Relaxed structures from a DFT study of the Σ13 (320)[001] symmetric tilt grain boundary in CsCl-type RhAl

They can include metastable forms and reference structures, such as a clean host or a free molecule. Learned potentials proposed many of the starting structures, and made any amorphous part.

One form of the boundary (30 Al and 30 Rh atoms), relaxed in r2SCAN:
60
Lattice="2.9785 0 0 0 10.7393 0 0 0 25.7362" pbc="T T T"
Rh 1.489 8.287 0.273
Al 0 10.34 0.658
Rh 1.489 1.679 1.028
Al 0 3.772 1.457
Rh 1.489 5.848 1.919
Al 0 7.896 2.386
Rh 1.489 9.942 2.739
Al 0 1.277 3.059
Rh 1.489 3.354 3.446
Al 0 5.453 4.006
Rh 1.489 7.531 4.489
Al 0 9.56 4.968
Rh 1.489 0.934 5.095
Al 0 3.003 5.482
Rh 1.489 4.913 5.94
Al 0 7.223 6.721
Al 0 0.808 7.113
Rh 1.489 9.428 7.153
Al 0 3.825 8.321
Rh 1.489 5.913 8.346
Rh 1.489 1.684 8.986
Al 0 10.21 9.353
Rh 1.489 8.26 9.864
Al 0 6.203 10.273
Rh 1.489 4.103 10.645
Al 0 2.054 11.036
Rh 1.489 0.003 11.468
Al 0 8.66 11.818
Rh 1.489 6.569 12.321
Al 0 4.493 12.688
Rh 1.489 2.452 13.141
Al 0 0.399 13.526
Rh 1.489 9.06 13.896
Al 0 6.967 14.325
Rh 1.489 4.891 14.787
Al 0 2.843 15.254
Rh 1.489 0.798 15.607
Al 0 9.462 15.927
Rh 1.489 7.385 16.315
Al 0 5.286 16.874
Rh 1.489 3.208 17.357
Al 0 1.179 17.836
Rh 1.489 9.806 17.963
Al 0 7.736 18.351
Rh 1.489 5.826 18.809
Al 0 3.516 19.589
Rh 1.489 1.311 20.021
Al 0 9.931 19.981
Rh 1.489 4.827 21.214
Al 0 6.914 21.189
Rh 1.489 9.056 21.854
Al 0 0.529 22.221
Rh 1.489 2.479 22.732
Al 0 4.536 23.141
Rh 1.489 6.636 23.513
Al 0 8.685 23.904
Rh 1.489 10.736 24.336
Al 0 2.079 24.686
Rh 1.489 4.17 25.189
Al 0 6.246 25.557

One form of the boundary (58 Al and 58 Rh atoms), relaxed in r2SCAN:
116
Lattice="5.9571 0 0 0 10.7393 0 0 0 24.804" pbc="T T T"
Al 1.489 8.501 0.472
Al 4.468 8.501 0.472
Rh 0 10.61 0.78
Rh 2.979 10.593 0.77
Al 1.496 1.969 1.088
Al 4.461 1.969 1.088
Rh 0 4.037 1.544
Rh 2.979 4.025 1.57
Al 1.49 6.075 2.153
Al 4.467 6.075 2.153
Rh 0 8.132 2.505
Rh 2.979 8.106 2.539
Al 1.489 10.181 2.835
Al 4.468 10.181 2.835
Rh 0 1.574 3.096
Rh 2.979 1.559 3.116
Al 1.471 3.662 3.607
Al 4.486 3.662 3.607
Rh 0 5.723 4.173
Rh 2.979 5.598 4.252
Al 1.499 7.653 4.822
Al 4.458 7.653 4.822
Rh 0 9.775 4.875
Rh 2.979 9.807 4.879
Al 1.446 1.222 5.054
Al 4.511 1.222 5.054
Rh 0 3.294 5.548
Al 2.979 3.544 5.916
Rh 2.979 1.106 6.9
Rh 0 1.001 6.982
Al 1.493 9.715 6.994
Al 4.464 9.715 6.994
Rh 0 7.548 7.069
Rh 2.979 7.547 7.066
Al 1.451 5.46 7.547
Al 4.507 5.46 7.547
Rh 0 3.471 8.31
Rh 2.979 3.53 8.334
Al 1.5 1.457 8.84
Al 4.457 1.457 8.84
Rh 0 10.003 9.137
Rh 2.979 10.032 9.104
Al 1.49 7.952 9.265
Al 4.467 7.952 9.265
Rh 0 5.965 9.779
Rh 2.979 5.964 9.779
Al 1.472 3.904 10.306
Al 4.485 3.904 10.306
Rh 0 1.816 10.83
Rh 2.979 1.826 10.825
Al 1.488 10.456 11.135
Al 4.469 10.456 11.135
Rh 0 8.365 11.478
Rh 2.979 8.374 11.463
Al 1.493 6.321 11.864
Al 4.464 6.321 11.864
Rh 0 4.287 12.397
Rh 2.979 4.289 12.399
Al 1.489 2.239 12.874
Al 4.468 2.239 12.874
Rh 0 0.129 13.182
Rh 2.979 0.146 13.172
Al 1.496 8.77 13.49
Al 4.461 8.77 13.49
Rh 0 6.702 13.946
Rh 2.979 6.714 13.972
Al 1.49 4.664 14.555
Al 4.467 4.664 14.555
Rh 0 2.607 14.907
Rh 2.979 2.633 14.941
Al 1.489 0.558 15.237
Al 4.468 0.558 15.237
Rh 0 9.165 15.498
Rh 2.979 9.181 15.518
Al 1.471 7.077 16.009
Al 4.486 7.077 16.009
Rh 0 5.016 16.574
Rh 2.979 5.142 16.654
Al 1.499 3.087 17.224
Al 4.458 3.087 17.224
Rh 2.979 0.933 17.281
Rh 0 0.965 17.277
Al 1.446 9.518 17.456
Al 4.511 9.518 17.456
Rh 0 7.445 17.95
Al 2.979 7.195 18.318
Rh 2.979 9.633 19.302
Al 1.493 1.024 19.396
Al 4.464 1.024 19.396
Rh 0 9.738 19.384
Rh 0 3.191 19.471
Rh 2.979 3.192 19.468
Al 1.451 5.279 19.949
Al 4.507 5.279 19.949
Rh 2.979 7.209 20.736
Rh 0 7.268 20.712
Al 1.5 9.282 21.242
Al 4.457 9.282 21.242
Rh 0 0.737 21.539
Rh 2.979 0.708 21.506
Al 1.49 2.787 21.667
Al 4.467 2.787 21.667
Rh 0 4.774 22.181
Rh 2.979 4.775 22.181
Al 1.472 6.835 22.707
Al 4.485 6.835 22.707
Rh 0 8.924 23.232
Rh 2.979 8.913 23.227
Al 1.488 0.283 23.537
Al 4.469 0.283 23.537
Rh 0 2.374 23.88
Rh 2.979 2.365 23.865
Al 1.493 4.418 24.266
Al 4.464 4.418 24.266
Rh 0 6.452 24.799
Rh 2.979 6.451 24.801

One form of the boundary (30 Al and 30 Rh atoms), relaxed in r2SCAN:
60
Lattice="2.9785 0 0 0 10.7393 0 0 0 25.7362" pbc="T T T"
Al 0 6.646 0.021
Rh 1.489 8.723 0.409
Al 0 0.083 0.968
Rh 1.489 2.16 1.451
Al 0 4.19 1.93
Rh 1.489 6.303 2.057
Al 0 8.372 2.445
Rh 1.489 10.282 2.903
Al 0 1.853 3.683
Rh 1.489 4.058 4.115
Al 0 6.178 4.076
Rh 1.489 0.544 5.308
Al 0 9.196 5.283
Rh 1.489 7.054 5.948
Al 0 4.842 6.316
Rh 1.489 2.892 6.827
Al 0 0.834 7.236
Rh 1.489 9.474 7.607
Al 0 7.425 7.998
Rh 1.489 5.374 8.43
Al 0 3.292 8.781
Rh 1.489 1.2 9.283
Al 0 9.864 9.651
Rh 1.489 7.823 10.104
Al 0 5.769 10.488
Rh 1.489 3.691 10.859
Al 0 1.598 11.288
Rh 1.489 10.262 11.75
Al 0 8.214 12.217
Rh 1.489 6.168 12.569
Al 0 4.093 12.889
Rh 1.489 2.016 13.277
Al 0 10.656 13.836
Rh 1.489 8.579 14.319
Al 0 6.549 14.798
Rh 1.489 4.437 14.925
Al 0 2.367 15.313
Rh 1.489 0.457 15.771
Al 0 8.886 16.551
Al 0 4.561 16.944
Rh 1.489 6.681 16.983
Al 0 1.543 18.151
Rh 1.489 10.195 18.176
Rh 1.489 3.685 18.816
Al 0 5.898 19.184
Rh 1.489 7.848 19.695
Al 0 9.905 20.104
Rh 1.489 1.266 20.475
Al 0 3.314 20.866
Rh 1.489 5.365 21.298
Al 0 7.448 21.649
Rh 1.489 9.539 22.151
Al 0 0.875 22.519
Rh 1.489 2.917 22.972
Al 0 4.97 23.356
Rh 1.489 7.048 23.727
Al 0 9.141 24.156
Rh 1.489 0.478 24.618
Al 0 2.525 25.085
Rh 1.489 4.571 25.437

One form of the boundary (RhAl), relaxed in r2SCAN:
{"group": "Pmc2_1", "cell": {"a": 2.979, "b": 10.739, "c": 24.075}, "sites": [["Al", "2b", 0.5, 0.0217, 0.7021], ["Al", "2b", 0.5, 0.0405, 0.0236], ["Al", "2b", 0.5, 0.1119, 0.8517], ["Al", "2b", 0.5, 0.115, 0.4164], ["Al", "2b", 0.5, 0.1873, 0.5902], ["Al", "2b", 0.5, 0.196, 0.1299], ["Al", "2b", 0.5, 0.2585, 0.3118], ["Al", "2b", 0.5, 0.2692, 0.9507], ["Al", "2b", 0.5, 0.3325, 0.7687], ["Al", "2b", 0.5, 0.3435, 0.4831], ["Al", "2b", 0.5, 0.3801, 0.2188], ["Al", "2b", 0.5, 0.4147, 0.6516], ["Al", "2b", 0.5, 0.4247, 0.0507], ["Al", "2b", 0.5, 0.4986, 0.8798], ["Rh", "2a", 0, 0.0064, 0.1103], ["Rh", "2a", 0, 0.0771, 0.9373], ["Rh", "2a", 0, 0.0783, 0.3347], ["Rh", "2a", 0, 0.1381, 0.7707], ["Rh", "2a", 0, 0.1512, 0.5035], ["Rh", "2a", 0, 0.1827, 0.2209], ["Rh", "2a", 0, 0.2319, 0.038], ["Rh", "2a", 0, 0.2369, 0.6711], ["Rh", "2a", 0, 0.3068, 0.8653], ["Rh", "2a", 0, 0.309, 0.3991], ["Rh", "2a", 0, 0.382, 0.5668], ["Rh", "2a", 0, 0.3929, 0.1354], ["Rh", "2a", 0, 0.4619, 0.9665], ["Rh", "2a", 0, 0.4669, 0.2955]]}

The cleaved cell (28 Al and 28 Rh atoms), relaxed in r2SCAN:
56
Lattice="2.9785 0 0 0 10.7393 0 0 0 37.075" pbc="T T F"
Rh 0.001 8.974 7.084
Al 1.49 7.009 7.337
Rh 0.001 4.993 7.83
Al 1.49 2.903 8.045
Rh 0.001 0.909 8.602
Al 1.49 9.59 8.947
Rh 0.001 7.485 9.465
Al 1.49 5.398 9.772
Rh 0.001 3.322 10.228
Al 1.49 1.246 10.583
Rh 0.001 9.933 11.1
Al 1.49 7.894 11.481
Rh 0.001 5.809 11.839
Al 1.49 3.71 12.227
Rh 0.001 1.644 12.706
Al 1.49 10.334 13.177
Rh 0.001 8.28 13.565
Al 1.49 6.202 13.859
Rh 0.001 4.13 14.243
Al 1.49 2.034 14.794
Rh 0.001 10.697 15.28
Al 1.49 8.668 15.768
Rh 0.001 6.548 15.899
Al 1.49 4.481 16.283
Rh 0.001 2.575 16.742
Al 1.49 0.278 17.485
Al 1.49 6.694 17.903
Rh 0.001 8.81 17.945
Rh 0.001 1.512 19.144
Al 1.49 3.594 19.081
Rh 0.001 5.764 19.751
Al 1.49 7.986 20.154
Rh 0.001 9.922 20.684
Al 1.49 1.233 21.074
Rh 0.001 3.343 21.415
Al 1.49 5.394 21.795
Rh 0.001 7.444 22.258
Al 1.49 9.526 22.643
Rh 0.001 0.874 23.129
Al 1.49 2.946 23.454
Rh 0.001 4.993 23.895
Al 1.49 7.058 24.306
Rh 0.001 9.12 24.727
Al 1.49 0.459 25.154
Rh 0.001 2.56 25.558
Al 1.49 4.608 25.983
Rh 0.001 6.642 26.356
Al 1.49 8.73 26.803
Rh 0.001 0.069 27.156
Al 1.49 2.116 27.597
Rh 0.001 4.276 28.095
Al 1.49 6.342 28.548
Rh 0.001 8.355 28.756
Al 1.49 10.311 29.368
Rh 0.001 1.634 29.561
Al 1.49 3.515 29.991
